Relaxed crystal structures

PtH (F-43m), relaxed in r2SCAN:
{"group": "F-43m", "cell": {"a": 4.268}, "sites": [["Pt", "4a", 0, 0, 0], ["H", "4c", 0.25, 0.25, 0.25]]}

RhH3 (Immm), no spin, relaxed in r2SCAN:
{"group": "Immm", "cell": {"a": 2.836, "b": 8.908, "c": 4.295}, "sites": [["Rh", "4g", 0, 0.3361, 0], ["H", "4j", 0.5, 0, 0.2852], ["H", "8l", 0, 0.1569, 0.241]]}

RhH3 (R-3c), no spin, relaxed in r2SCAN:
{"group": "R-3c", "cell": {"a": 4.189, "c": 10.816}, "sites": [["Rh", "6b", 0, 0, 0], ["H", "18e", 0.6814, 0, 0.25]]}

Pd3H4 (P-43m), relaxed in r2SCAN:
{"group": "P-43m", "cell": {"a": 4.067}, "sites": [["Pd", "3c", 0, 0.5, 0.5], ["H", "4e", 0.2463, 0.2463, 0.2463]]}

RuRhH6 (Imm2), no spin, relaxed in r2SCAN:
{"group": "Imm2", "cell": {"a": 2.79, "b": 4.279, "c": 8.937}, "sites": [["Rh", "2a", 0, 0, 0.336], ["Ru", "2a", 0, 0, 0.6642], ["H", "4d", 0, 0.2202, 0.5002], ["H", "4d", 0, 0.2347, 0.149], ["H", "4d", 0, 0.2286, 0.8434]]}

RhH2 (Fm-3m), relaxed in r2SCANh:
{"group": "Fm-3m", "cell": {"a": 4.312}, "sites": [["Rh", "4a", 0, 0, 0], ["H", "8c", 0.25, 0.25, 0.25]]}

RhH2 (Pnnm), relaxed in r2SCAN:
{"group": "Pnnm", "cell": {"a": 3.947, "b": 3.923, "c": 2.84}, "sites": [["Rh", "2a", 0, 0, 0], ["H", "4g", 0.2733, 0.3506, 0]]}
